Relaxed structures: P-3m1 SnS2(0001) on P42/nmc ZrO2(101)

2 cells of SnS2(0001) on 1 of ZrO2(101), with [11-20] along [010]; the film is strained by −0.4% and −1.9% in the plane and +1.1% along its normal. The learned potential PET-MAD placed the film on the substrate, for up to three pairs of terminations. DFT then relaxed up to 6 Å on each side of the interface, with the rest of the substrate held and the rest of the film rigid, and the same atoms of each slab alone.

The interface (28 O, 16 S, 8 Sn and 14 Zr atoms), relaxed in r2SCAN+rVV10:
66
Lattice="3.5958 0 0 0 6.3232 0 0 0 56" pbc="T T F"
O 1.778 5.756 6.727
O 0.002 2.259 6.943
Zr 1.793 1.315 7.557
Zr 0.019 4.576 7.673
O 1.805 3.701 8.245
O 3.587 0.112 8.505
O 1.793 1.537 9.641
O 0.005 4.298 9.909
Zr 1.799 3.415 10.502
Zr 0.002 0.289 10.556
O 1.799 5.743 11.128
O 3.595 2.171 11.408
O 1.798 3.611 12.591
O 0 0.022 12.886
Zr 0 2.328 13.478
Zr 1.798 5.489 13.478
O 1.798 1.471 14.07
O 0 4.206 14.365
O 1.798 5.655 15.549
O 0 2.067 15.844
Zr 1.798 1.211 16.436
Zr 0 4.372 16.436
O 1.798 3.516 17.028
O 0 6.251 17.323
O 1.798 1.377 18.507
O 0 4.112 18.801
Zr 0 0.094 19.393
Zr 1.798 3.256 19.393
O 1.798 5.561 19.985
O 0 1.973 20.28
O 1.798 3.41 21.468
O 3.595 6.174 21.747
Zr 1.797 5.301 22.325
Zr 3.594 2.163 22.368
O 1.796 1.282 22.97
O 0.002 4.053 23.22
O 1.801 5.469 24.378
O 3.593 1.898 24.636
Zr 1.791 1.027 25.215
Zr 0 4.263 25.295
O 1.797 3.312 25.885
O 0.007 6.147 26.121
S 1.8 1.033 28.394
S 0.001 4.154 28.407
Sn 1.799 5.229 29.849
Sn 0.001 2.073 29.885
S 0.001 6.279 31.331
S 1.798 3.137 31.356
S 1.793 1.024 34.405
S 3.591 4.185 34.405
Sn 3.589 2.076 35.886
Sn 1.791 5.237 35.886
S 1.79 3.131 37.363
S 3.588 6.293 37.363
S 1.793 1.024 40.4
S 3.591 4.185 40.4
Sn 3.589 2.076 41.881
Sn 1.791 5.237 41.881
S 1.79 3.131 43.359
S 3.588 6.293 43.359
S 1.791 1.039 46.381
S 3.589 4.201 46.381
Sn 3.59 2.092 47.861
Sn 1.792 5.254 47.861
S 1.79 3.148 49.339
S 3.588 6.31 49.339

The strained slab of P-3m1 SnS2(0001) alone (16 S and 8 Sn atoms), relaxed in r2SCAN+rVV10:
24
Lattice="3.5958 0 0 0 6.3232 0 0 0 34.56" pbc="T T F"
S 1.793 1.008 6.825
S 3.591 4.17 6.825
Sn 3.592 2.064 8.303
Sn 1.794 5.226 8.303
S 1.793 3.117 9.782
S 3.591 6.278 9.783
S 1.791 1.024 12.801
S 3.589 4.185 12.801
Sn 3.588 2.076 14.283
Sn 1.79 5.237 14.283
S 1.789 3.131 15.76
S 3.587 6.293 15.76
S 1.791 1.024 18.797
S 3.589 4.185 18.797
Sn 3.588 2.076 20.278
Sn 1.79 5.237 20.278
S 1.789 3.131 21.755
S 3.587 6.293 21.755
S 1.79 1.039 24.778
S 3.587 4.201 24.778
Sn 3.588 2.092 26.257
Sn 1.791 5.254 26.257
S 1.789 3.148 27.735
S 3.587 6.31 27.735
